Relaxed structures from a DFT study of As on Ge's site at the 90° Shockley partial in Ge (Fd-3m)

They can include metastable forms and reference structures, such as a clean host or a free molecule. Learned potentials proposed many of the starting structures, and made any amorphous part.

The defect in the dipole's cell (AsGe575, charge +1), relaxed in r2SCAN:
576
Lattice="19.6782 -19.7375 0.0104 21.9969 19.7375 -0.0297 0 0 16.0607" pbc="T T T"
Ge 20.505 -16.853 0.015
Ge 22.786 -16.016 0.013
Ge 15.736 -13.564 0.012
Ge 22.695 -13.558 0.01
Ge 18.054 -12.736 0.014
Ge 24.974 -12.692 0.007
Ge 11.007 -10.298 0.015
Ge 18.021 -10.269 0.01
Ge 24.948 -10.25 0.004
Ge 20.343 -9.449 0.008
Ge 20.374 -6.987 0.008
Ge 27.268 -6.991 -0.005
Ge 15.732 -6.16 0.002
Ge 22.699 -6.163 0.003
Ge 29.575 -6.191 0.018
Ge 8.615 -6.142 0.009
Ge 8.53 -3.666 -0.002
Ge 15.833 -3.691 0.002
Ge 22.804 -3.701 0.004
Ge 29.61 -3.746 0.026
Ge 3.831 -2.873 0.021
Ge 18.206 -2.881 0.002
Ge 25.136 -2.875 -0.006
Ge 18.52 -0.428 0.009
Ge 1.129 0.417 0.031
Ge 20.855 0.414 -0.011
Ge 35.527 2.819 0.004
Ge 7.672 2.919 -0.005
Ge 21.151 2.866 0.003
Ge 14.355 3.019 0.016
Ge 30.623 3.583 0.039
Ge 23.498 3.698 0
Ge 37.828 3.707 -0.004
Ge 16.658 3.763 0.004
Ge 30.654 6.086 0.014
Ge 16.717 6.198 0.007
Ge 23.614 6.158 0.005
Ge 33.001 6.934 -0.011
Ge 19.022 7.004 0.002
Ge 25.954 6.972 0.003
Ge 25.989 9.44 0.004
Ge 12.16 9.458 -0.015
Ge 19.046 9.451 0.002
Ge 14.461 10.256 0.022
Ge 21.345 10.285 -0.006
Ge 28.32 10.262 0.01
Ge 21.318 12.741 -0.008
Ge 28.293 12.74 -0.003
Ge 16.718 13.508 -0.015
Ge 23.621 13.569 -0.008
Ge 23.525 16.029 -0.012
Ge 18.895 16.832 -0.017
Ge 3.495 -0.41 0.082
Ge 7.95 0.451 0.072
Ge 14.432 12.687 0.056
Ge 31.921 -2.985 0.154
Ge 13.923 0.641 0.275
Ge 32.484 -0.644 0.682
Ge 11.604 0.65 1.304
Ge 34.794 -0.632 1.723
Ge 11.041 3.002 1.841
Ge 12.199 -6.082 1.943
Ge 12.234 -3.577 1.875
Ge 24.339 0.405 1.937
Ge 8.716 7.069 1.937
Ge 17.047 -16.854 2.022
Ge 19.341 -16.014 2.024
Ge 19.235 -13.556 2.018
Ge 26.124 -13.525 1.999
Ge 14.506 -12.795 2.018
Ge 21.538 -12.73 2.015
Ge 14.501 -10.298 2.01
Ge 21.503 -10.273 2.011
Ge 28.379 -10.247 1.982
Ge 16.84 -9.463 2.019
Ge 30.693 -9.493 2.002
Ge 9.841 -9.437 2.025
Ge 23.806 -9.437 2.012
Ge 30.683 -7.075 2.009
Ge 16.875 -6.984 2.022
Ge 23.834 -6.986 2.011
Ge 9.846 -6.927 2.012
Ge 19.22 -6.171 2.017
Ge 26.143 -6.166 2.003
Ge 5.036 -3.685 2.034
Ge 19.326 -3.703 2.021
Ge 26.235 -3.712 2.005
Ge 35.222 -3.02 2.009
Ge 21.676 -2.876 2.009
Ge 28.548 -2.911 2.042
Ge 7.358 -2.824 2.043
Ge 14.678 -2.817 1.987
Ge 21.967 -0.422 1.99
Ge 28.808 -0.45 1.96
Ge 17.491 0.421 2.039
Ge 39.368 0.418 1.986
Ge 4.264 2.889 2.014
Ge 17.716 2.878 2.015
Ge 24.66 2.857 1.993
Ge 34.174 3.529 2
Ge 27.055 3.642 1.989
Ge 20.038 3.702 2.01
Ge 6.509 3.771 1.98
Ge 13.27 3.898 1.997
Ge 27.134 6.123 1.996
Ge 34.162 6.051 1.993
Ge 20.145 6.158 2.006
Ge 13.296 6.303 2.01
Ge 29.495 6.919 2.038
Ge 15.606 7.034 2.014
Ge 22.463 6.992 2.005
Ge 29.511 9.424 2.014
Ge 15.61 9.461 2.025
Ge 22.504 9.454 2.004
Ge 17.901 10.282 2.008
Ge 24.823 10.283 2.002
Ge 17.864 12.725 2.006
Ge 24.799 12.749 2
Ge 20.15 13.557 2
Ge 27.119 13.584 2.003
Ge 20.053 16.007 1.991
Ge 22.331 16.85 1.992
Ge 22.017 19.312 2.002
Ge 32.97 -6.281 2.102
Ge 15.176 -0.386 2.085
Ge 4.67 0.437 2.088
Ge 31.713 2.76 2.114
Ge 32.956 -3.858 2.162
Ge 7.085 -0.353 2.197
Ge 31.102 0.353 2.415
Ge 11.739 -0.356 3.608
Ge 35.76 0.351 3.827
Ge 11.132 -2.765 3.91
Ge 38.176 -0.439 3.936
Ge 27.664 0.38 3.938
Ge 9.886 3.855 3.862
Ge 9.871 6.278 3.921
Ge 20.514 -16.848 4.031
Ge 22.792 -16.008 4.031
Ge 15.728 -13.584 4.02
Ge 22.691 -13.557 4.023
Ge 18.048 -12.75 4.023
Ge 24.978 -12.726 4.016
Ge 11.006 -10.305 4.028
Ge 18.021 -10.283 4.021
Ge 24.939 -10.283 4.014
Ge 20.343 -9.46 4.019
Ge 27.232 -9.464 3.997
Ge 13.334 -9.429 4.01
Ge 20.376 -6.998 4.019
Ge 27.233 -7.037 4.009
Ge 13.351 -6.924 3.986
Ge 29.543 -6.306 4.012
Ge 22.696 -6.166 4.017
Ge 8.686 -6.054 4.03
Ge 15.714 -6.131 4.027
Ge 29.57 -3.901 4.026
Ge 36.334 -3.771 4.044
Ge 22.801 -3.709 4.013
Ge 15.788 -3.649 4.034
Ge 8.672 -3.532 4.023
Ge 3.802 -2.884 4.03
Ge 18.183 -2.865 4.029
Ge 25.122 -2.883 4.009
Ge 3.476 -0.42 4.037
Ge 25.349 -0.425 3.986
Ge 1.15 0.427 4.01
Ge 20.873 0.413 4.033
Ge 28.166 2.81 4.036
Ge 35.489 2.822 3.98
Ge 14.291 2.907 3.981
Ge 21.165 2.867 4.012
Ge 7.62 3.018 4.014
Ge 16.603 3.709 4.017
Ge 23.513 3.694 4.001
Ge 37.81 3.685 3.989
Ge 16.694 6.162 4.019
Ge 23.627 6.161 4
Ge 33 6.923 4.011
Ge 19.004 6.981 4.009
Ge 25.97 6.978 3.999
Ge 12.158 7.073 4.014
Ge 19.035 9.432 4.009
Ge 12.154 9.491 4.023
Ge 26.009 9.457 3.998
Ge 14.469 10.246 4.042
Ge 21.334 10.274 4.01
Ge 28.345 10.296 4.012
Ge 21.308 12.73 4.006
Ge 28.342 12.793 4.003
Ge 16.717 13.524 4.023
Ge 23.609 13.558 4.002
Ge 23.505 16.015 3.998
Ge 18.902 16.845 3.999
Ge 18.499 -0.412 4.086
Ge 14.034 0.445 4.063
Ge 30.61 3.572 4.149
Ge 30.648 6.077 4.08
Ge 14.448 12.666 4.076
Ge 31.799 -3.005 4.182
Ge 8.05 0.63 4.3
Ge 31.238 -0.653 4.719
Ge 10.359 0.64 5.342
Ge 28.918 -0.646 5.748
Ge 39.35 0.411 5.941
Ge 10.92 2.982 5.87
Ge 17.018 -16.863 6.032
Ge 19.321 -16.027 6.036
Ge 19.224 -13.567 6.034
Ge 26.122 -13.509 6.039
Ge 14.554 -12.742 6.028
Ge 21.528 -12.742 6.032
Ge 14.527 -10.264 6.014
Ge 21.492 -10.284 6.03
Ge 28.383 -10.257 6
Ge 23.796 -9.457 6.022
Ge 30.683 -9.46 6.036
Ge 9.837 -9.444 6.039
Ge 16.86 -9.447 6.026
Ge 16.891 -6.978 6.023
Ge 23.816 -7.01 6.025
Ge 30.677 -7.04 6.045
Ge 9.845 -6.938 6.034
Ge 19.233 -6.168 6.025
Ge 26.121 -6.204 6.017
Ge 12.193 -6.091 6.01
Ge 26.181 -3.768 6.02
Ge 5.018 -3.706 6.026
Ge 19.341 -3.706 6.024
Ge 12.22 -3.588 5.985
Ge 28.484 -3.024 6.007
Ge 21.689 -2.875 6.023
Ge 35.169 -2.92 6.028
Ge 7.32 -2.82 6.019
Ge 34.894 -0.452 5.951
Ge 21.985 -0.422 6.034
Ge 24.318 0.424 6.016
Ge 4.27 2.902 6.028
Ge 17.701 2.87 6.027
Ge 24.635 2.878 6.022
Ge 13.23 3.742 5.997
Ge 20.034 3.691 6.016
Ge 27.01 3.682 6.021
Ge 34.316 3.663 6.025
Ge 6.52 3.794 6.043
Ge 34.233 6.14 6.014
Ge 13.263 6.188 6.006
Ge 20.138 6.152 6.013
Ge 27.117 6.151 6.015
Ge 8.731 7.048 5.956
Ge 15.57 6.988 6.027
Ge 22.462 6.974 6.004
Ge 15.595 9.428 6.048
Ge 22.517 9.433 6.004
Ge 29.496 9.449 6.029
Ge 17.898 10.251 6.017
Ge 24.828 10.273 6.003
Ge 17.866 12.692 6.017
Ge 24.795 12.739 6.003
Ge 20.146 13.552 6.01
Ge 27.113 13.565 6.009
Ge 20.06 16.014 6.012
Ge 22.34 16.855 6.006
Ge 22.038 19.322 5.981
Ge 32.976 -6.266 6.087
Ge 32.953 -3.845 6.142
Ge 14.633 -2.816 6.068
Ge 6.803 -0.383 6.129
Ge 4.501 0.434 6.067
Ge 17.319 0.426 6.095
Ge 31.993 2.798 6.137
Ge 29.47 6.961 6.053
Ge 14.892 -0.348 6.203
Ge 32.614 0.385 6.433
Ge 10.228 -0.39 7.62
Ge 10.852 -2.802 7.917
Ge 27.949 0.341 7.85
Ge 36.04 0.381 7.924
Ge 9.888 3.842 7.911
Ge 20.504 -16.853 8.045
Ge 22.786 -16.016 8.043
Ge 15.736 -13.564 8.042
Ge 22.695 -13.558 8.04
Ge 18.054 -12.736 8.044
Ge 24.973 -12.692 8.037
Ge 11.009 -10.298 8.046
Ge 18.022 -10.269 8.04
Ge 24.947 -10.25 8.033
Ge 13.346 -9.455 8.024
Ge 20.344 -9.449 8.038
Ge 27.248 -9.432 8.008
Ge 13.378 -6.966 8.001
Ge 20.374 -6.987 8.038
Ge 27.268 -6.992 8.025
Ge 15.733 -6.16 8.032
Ge 22.699 -6.163 8.034
Ge 29.575 -6.191 8.047
Ge 8.615 -6.143 8.04
Ge 36.321 -3.793 8.011
Ge 8.528 -3.667 8.028
Ge 15.833 -3.69 8.033
Ge 22.805 -3.702 8.035
Ge 3.832 -2.873 8.049
Ge 18.206 -2.88 8.032
Ge 25.136 -2.877 8.025
Ge 18.52 -0.427 8.039
Ge 25.522 -0.433 7.958
Ge 38.343 -0.433 7.985
Ge 20.855 0.414 8.02
Ge 28.213 2.808 7.985
Ge 35.527 2.82 8.034
Ge 7.671 2.918 8.025
Ge 21.15 2.868 8.029
Ge 14.354 3.018 8.046
Ge 23.496 3.698 8.035
Ge 37.828 3.707 8.026
Ge 16.658 3.761 8.032
Ge 30.655 6.085 8.043
Ge 16.711 6.196 8.036
Ge 23.622 6.167 8.009
Ge 9.862 6.264 7.965
Ge 33.002 6.934 8.019
Ge 12.161 7.037 8.008
Ge 19.018 6.997 8.02
Ge 25.964 6.965 8.03
Ge 19.03 9.442 8.041
Ge 25.983 9.431 8.009
Ge 12.155 9.458 8.016
Ge 21.328 10.295 7.986
Ge 28.318 10.263 8.044
Ge 28.292 12.741 8.023
Ge 21.321 12.759 8.03
Ge 16.715 13.51 8.013
Ge 23.625 13.576 8.009
Ge 23.524 16.036 8.016
Ge 18.893 16.837 8.013
Ge 29.61 -3.746 8.056
Ge 3.495 -0.41 8.112
Ge 1.128 0.418 8.061
Ge 7.95 0.45 8.102
Ge 30.624 3.582 8.069
Ge 14.454 10.257 8.052
Ge 14.429 12.688 8.087
Ge 31.92 -2.985 8.183
Ge 13.923 0.64 8.305
Ge 32.484 -0.644 8.712
Ge 11.604 0.649 9.334
Ge 34.793 -0.63 9.753
Ge 12.234 -3.577 9.905
Ge 11.041 3.002 9.871
Ge 19.235 -13.556 10.048
Ge 26.123 -13.525 10.029
Ge 14.507 -12.795 10.049
Ge 21.538 -12.73 10.045
Ge 14.503 -10.298 10.041
Ge 21.503 -10.273 10.042
Ge 28.375 -10.247 10.012
Ge 16.841 -9.463 10.05
Ge 30.689 -9.493 10.032
Ge 23.806 -9.438 10.043
Ge 30.681 -7.075 10.039
Ge 23.834 -6.987 10.041
Ge 9.846 -6.927 10.042
Ge 19.221 -6.171 10.048
Ge 26.143 -6.168 10.034
Ge 12.2 -6.082 9.973
Ge 26.236 -3.715 10.036
Ge 35.22 -3.019 10.039
Ge 21.676 -2.877 10.039
Ge 14.679 -2.817 10.018
Ge 28.808 -0.451 9.99
Ge 21.967 -0.421 10.02
Ge 24.34 0.404 9.967
Ge 39.368 0.421 10.017
Ge 4.264 2.889 10.045
Ge 17.716 2.882 10.045
Ge 24.662 2.857 10.024
Ge 34.175 3.53 10.03
Ge 27.057 3.639 10.019
Ge 20.043 3.7 10.041
Ge 6.508 3.77 10.01
Ge 13.27 3.897 10.027
Ge 27.138 6.12 10.027
Ge 34.162 6.051 10.023
Ge 20.122 6.165 10.037
Ge 13.294 6.302 10.041
Ge 22.467 6.947 10.035
Ge 15.604 7.033 10.044
Ge 8.715 7.069 9.967
Ge 29.511 9.422 10.045
As 22.499 9.456 10.034
Ge 17.89 10.288 10.038
Ge 24.863 10.299 10.032
Ge 17.857 12.73 10.037
Ge 24.785 12.77 10.03
Ge 20.141 13.565 10.03
Ge 27.121 13.578 10.033
Ge 20.051 16.016 10.022
Ge 22.33 16.852 10.022
Ge 22.017 19.314 10.032
Ge 17.047 -16.852 10.052
Ge 19.341 -16.013 10.054
Ge 9.842 -9.437 10.056
Ge 16.875 -6.983 10.052
Ge 32.967 -6.279 10.133
Ge 5.031 -3.687 10.064
Ge 19.327 -3.703 10.051
Ge 28.548 -2.912 10.072
Ge 7.356 -2.828 10.073
Ge 15.177 -0.385 10.115
Ge 4.669 0.437 10.118
Ge 17.492 0.423 10.069
Ge 31.715 2.76 10.144
Ge 29.498 6.918 10.068
Ge 15.601 9.46 10.056
Ge 32.954 -3.857 10.192
Ge 7.082 -0.355 10.227
Ge 31.102 0.352 10.446
Ge 11.739 -0.357 11.638
Ge 11.131 -2.765 11.94
Ge 35.759 0.352 11.857
Ge 9.886 3.855 11.892
Ge 24.978 -12.727 12.047
Ge 24.939 -10.283 12.045
Ge 20.344 -9.46 12.05
Ge 27.231 -9.465 12.028
Ge 13.336 -9.429 12.039
Ge 20.376 -6.998 12.049
Ge 27.233 -7.038 12.04
Ge 13.352 -6.924 12.016
Ge 29.542 -6.306 12.043
Ge 22.696 -6.167 12.047
Ge 22.801 -3.709 12.043
Ge 25.123 -2.885 12.038
Ge 25.35 -0.428 12.015
Ge 38.174 -0.436 11.966
Ge 1.149 0.427 12.042
Ge 27.665 0.379 11.968
Ge 35.489 2.823 12.01
Ge 14.29 2.906 12.011
Ge 21.163 2.869 12.046
Ge 7.62 3.017 12.044
Ge 16.603 3.707 12.049
Ge 23.511 3.695 12.027
Ge 37.81 3.685 12.02
Ge 9.87 6.278 11.951
Ge 33.002 6.922 12.042
Ge 25.98 6.971 12.033
Ge 12.157 7.072 12.045
Ge 19.019 9.422 12.031
Ge 28.343 10.298 12.038
Ge 21.311 12.747 12.029
Ge 28.34 12.794 12.037
Ge 23.613 13.564 12.045
Ge 23.504 16.021 12.03
Ge 18.899 16.85 12.03
Ge 20.513 -16.848 12.061
Ge 22.792 -16.008 12.062
Ge 15.728 -13.584 12.051
Ge 22.691 -13.557 12.054
Ge 18.049 -12.75 12.053
Ge 11.008 -10.305 12.058
Ge 18.022 -10.283 12.052
Ge 8.686 -6.055 12.061
Ge 15.714 -6.131 12.057
Ge 29.57 -3.902 12.057
Ge 36.332 -3.769 12.074
Ge 15.788 -3.649 12.065
Ge 8.671 -3.533 12.054
Ge 3.802 -2.884 12.063
Ge 18.183 -2.865 12.059
Ge 3.476 -0.419 12.067
Ge 18.499 -0.411 12.117
Ge 14.034 0.444 12.094
Ge 20.873 0.412 12.063
Ge 28.167 2.809 12.067
Ge 30.649 6.076 12.112
Ge 16.688 6.16 12.051
Ge 23.634 6.17 12.057
Ge 19 6.974 12.052
Ge 26.002 9.447 12.053
Ge 12.149 9.491 12.052
Ge 14.462 10.246 12.073
Ge 21.317 10.284 12.078
Ge 14.445 12.667 12.106
Ge 16.713 13.527 12.057
Ge 31.799 -3.005 12.213
Ge 30.612 3.571 12.179
Ge 8.049 0.628 12.33
Ge 31.238 -0.653 12.75
Ge 10.359 0.64 13.372
Ge 28.918 -0.646 13.779
Ge 10.919 2.982 13.901
Ge 14.527 -10.264 14.044
Ge 28.384 -10.257 14.031
Ge 26.121 -6.204 14.048
Ge 12.193 -6.091 14.04
Ge 12.22 -3.588 14.015
Ge 28.484 -3.024 14.038
Ge 34.894 -0.452 13.982
Ge 24.318 0.424 14.042
Ge 39.35 0.411 13.972
Ge 13.23 3.742 14.028
Ge 34.233 6.139 14.045
Ge 13.263 6.188 14.036
Ge 8.731 7.048 13.987
Ge 17.866 12.692 14.045
Ge 24.795 12.739 14.046
Ge 20.146 13.552 14.047
Ge 27.113 13.565 14.044
Ge 20.06 16.014 14.037
Ge 22.34 16.855 14.041
Ge 22.038 19.322 14.012
Ge 17.018 -16.863 14.063
Ge 19.321 -16.027 14.067
Ge 19.224 -13.567 14.065
Ge 26.122 -13.509 14.069
Ge 14.554 -12.742 14.058
Ge 21.528 -12.742 14.063
Ge 21.492 -10.284 14.061
Ge 23.796 -9.457 14.053
Ge 30.683 -9.46 14.068
Ge 9.837 -9.444 14.065
Ge 16.86 -9.447 14.056
Ge 16.891 -6.978 14.053
Ge 23.816 -7.01 14.055
Ge 30.677 -7.04 14.076
Ge 9.845 -6.938 14.065
Ge 32.976 -6.266 14.119
Ge 19.233 -6.167 14.055
Ge 26.181 -3.768 14.051
Ge 5.018 -3.706 14.059
Ge 19.341 -3.706 14.054
Ge 21.689 -2.875 14.052
Ge 35.169 -2.92 14.059
Ge 7.319 -2.821 14.05
Ge 14.633 -2.816 14.098
Ge 21.985 -0.422 14.064
Ge 4.501 0.434 14.099
Ge 17.319 0.426 14.126
Ge 4.27 2.902 14.059
Ge 17.701 2.87 14.06
Ge 24.635 2.878 14.051
Ge 20.034 3.691 14.052
Ge 27.01 3.682 14.05
Ge 34.316 3.663 14.056
Ge 6.52 3.794 14.073
Ge 20.138 6.152 14.056
Ge 27.117 6.151 14.058
Ge 15.571 6.988 14.061
Ge 22.462 6.974 14.057
Ge 29.47 6.961 14.083
Ge 15.595 9.428 14.072
Ge 22.517 9.433 14.057
Ge 29.496 9.449 14.06
Ge 17.899 10.251 14.053
Ge 24.828 10.273 14.055
Ge 32.953 -3.844 14.173
Ge 6.803 -0.383 14.16
Ge 14.892 -0.348 14.234
Ge 31.993 2.798 14.169
Ge 32.614 0.385 14.464
Ge 10.228 -0.389 15.65
Ge 10.852 -2.801 15.947
Ge 27.948 0.342 15.881
Ge 9.889 3.843 15.942
Ge 27.249 -9.431 16.04
Ge 13.377 -6.966 16.031
Ge 36.323 -3.795 16.041
Ge 25.521 -0.431 15.987
Ge 38.344 -0.436 16.015
Ge 36.041 0.38 15.955
Ge 28.211 2.809 16.017
Ge 9.864 6.264 15.996
Ge 12.162 7.037 16.039
Ge 13.344 -9.455 16.054
